Relaxed structures: P63/mmc K3Sb(0001) on P63/mmc Al5C3N(0001)

1 cell of K3Sb(0001) on 3 of Al5C3N(0001), with [2-1-10] along [1-100]; the film is strained by −4.6% and −4.6% in the plane and +1.7% along its normal. The learned potential PET-MAD placed the film on the substrate, for up to three pairs of terminations. DFT then relaxed up to 6 Å on each side of the interface, with the rest of the substrate held and the rest of the film rigid, and the same atoms of each slab alone.

The interface (30 Al, 18 C, 15 K, 6 N and 5 Sb atoms), relaxed in r2SCAN+rVV10:
74
Lattice="0 5.7543 0 -4.9834 -2.8772 0 0 0 60.48" pbc="T T F"
Al -3.323 -0.001 6.706
Al -1.662 2.876 6.706
Al -0.001 5.753 6.706
C -3.323 1.917 6.949
C -0.001 1.917 6.949
C -1.662 4.794 6.949
Al -4.98 -0.961 8.891
Al -3.319 1.916 8.891
Al -1.658 4.793 8.891
C -3.321 -0.002 9.898
C -4.983 2.875 9.898
C -1.66 2.875 9.898
Al -1.661 0.958 10.883
Al -3.322 3.835 10.883
Al 0 3.835 10.883
C -3.322 -1.918 12.796
C -1.661 0.959 12.796
C 0 3.836 12.796
Al -3.322 0 13.088
Al 0 0 13.088
Al -1.661 2.877 13.088
Al -3.322 -1.918 15.079
N -3.322 0 15.079
N 0 0 15.079
Al -1.661 0.959 15.079
N -1.661 2.877 15.079
Al 0 3.836 15.079
Al -3.322 0 17.069
Al 0 0 17.069
Al -1.661 2.877 17.069
C -3.322 -1.918 17.361
C -1.661 0.959 17.361
C 0 3.836 17.361
Al -3.322 -1.918 19.276
Al -1.661 0.959 19.276
Al 0 3.836 19.276
C -3.322 0 20.268
C 0 0 20.268
C -1.661 2.877 20.268
Al -1.661 -0.955 21.25
Al -3.323 1.916 21.251
Al -0.005 1.92 21.25
C -1.66 -0.951 23.17
C -3.323 1.915 23.171
C -0.009 1.922 23.171
Al -4.978 -2.873 23.47
Al -3.328 -0.005 23.47
Al -1.669 2.886 23.47
Al -1.651 -0.943 25.348
Al -3.32 1.903 25.347
Al -0.021 1.925 25.347
N -3.331 -0.014 25.506
N -4.969 2.883 25.507
N -1.675 2.893 25.506
K -3.324 -1.914 28.352
K -0.003 3.836 29.913
Sb -1.664 0.958 30.169
K -3.324 -1.916 31.965
K -1.665 0.96 33.783
Sb -3.327 -1.917 35.592
K -0.004 3.838 35.59
K -1.665 0.959 37.398
K -3.326 -1.919 39.222
Sb -1.663 0.959 41.028
K -0.004 3.835 41.026
K -3.326 -1.918 42.834
K -1.665 0.96 44.659
Sb -3.327 -1.917 46.468
K -0.004 3.838 46.467
K -1.665 0.959 48.274
K -3.325 -1.92 50.118
K -4.982 0.96 51.896
Sb -1.665 0.956 51.953
K -3.325 -1.913 53.762

The strained slab of P63/mmc K3Sb(0001) alone (15 K and 5 Sb atoms), relaxed in r2SCAN+rVV10:
20
Lattice="0 5.7543 0 -4.9834 -2.8772 0 0 0 40.32" pbc="T T F"
K -3.331 -1.922 7.425
Sb -1.663 0.952 9.241
K -0.004 3.825 9.315
K -3.323 3.832 11.072
K -1.672 0.954 12.915
Sb -3.335 -1.923 14.725
K -0.012 3.833 14.723
K -1.673 0.953 16.53
K -3.334 -1.925 18.355
Sb -1.671 0.953 20.161
K -0.012 3.829 20.158
K -3.334 -1.923 21.967
K -1.672 0.954 23.792
Sb -3.335 -1.923 25.601
K -0.012 3.833 25.599
K -1.673 0.953 27.407
K -3.333 3.828 29.25
K -0.006 3.832 31.029
Sb -1.673 0.95 31.085
K -3.333 -1.919 32.895

The interface (30 Al, 18 C, 15 K, 6 N and 5 Sb atoms), relaxed in r2SCAN+rVV10:
74
Lattice="0 5.7543 0 -4.9834 -2.8772 0 0 0 60.48" pbc="T T F"
N -3.32 -0.003 6.819
N -4.981 2.874 6.819
N -1.659 2.874 6.819
Al -4.982 0.956 6.958
Al -1.66 0.956 6.958
Al -3.321 3.833 6.958
Al -3.321 -0.004 8.849
Al -4.982 2.873 8.849
Al -1.66 2.873 8.849
C -4.981 0.955 9.169
C -1.659 0.955 9.169
C -3.32 3.832 9.169
Al -3.322 -1.918 11.081
Al -1.661 0.959 11.081
Al 0 3.836 11.081
C -3.322 0 12.071
C 0 0 12.071
C -1.661 2.877 12.071
Al -1.661 -0.959 13.062
Al -3.322 1.918 13.062
Al 0 1.918 13.062
C -1.661 -0.959 14.978
C -3.322 1.918 14.978
C 0 1.918 14.978
Al -3.322 0 15.27
Al 0 0 15.27
Al -1.661 2.877 15.27
Al -1.661 -0.959 17.26
N -3.322 0 17.26
N 0 0 17.26
Al -3.322 1.918 17.26
Al 0 1.918 17.26
N -1.661 2.877 17.26
Al -3.322 0 19.25
Al 0 0 19.25
Al -1.661 2.877 19.25
C -1.661 -0.959 19.542
C -3.322 1.918 19.542
C 0 1.918 19.542
Al -1.661 -0.959 21.456
Al -3.322 1.918 21.458
Al 0 1.918 21.46
C -4.982 -2.875 22.451
C -3.324 0 22.451
C -1.659 2.875 22.451
Al -1.666 0.948 23.451
Al -3.31 3.837 23.45
Al -0.006 3.846 23.451
C -1.669 0.939 25.389
C -3.3 3.839 25.389
C -0.012 3.853 25.39
Al -4.965 -2.855 25.619
Al -3.35 0.004 25.619
Al -1.65 2.85 25.617
K -1.654 4.79 28.44
K -3.315 1.914 29.834
Sb -4.976 -0.963 30.055
K -1.654 4.793 31.918
K -4.974 -0.961 33.692
K -3.314 1.918 35.5
Sb -1.654 4.795 35.502
K -4.975 -0.961 37.307
K -1.653 4.792 39.132
Sb -4.973 -0.962 40.938
K -3.314 1.915 40.935
K -1.652 4.794 42.744
K -4.974 -0.961 44.569
K -3.314 1.918 46.376
Sb -1.654 4.795 46.378
K -4.975 -0.961 48.184
K -1.652 4.791 50.027
K -3.308 1.917 51.806
Sb -4.975 -0.964 51.862
K -1.651 4.798 53.672
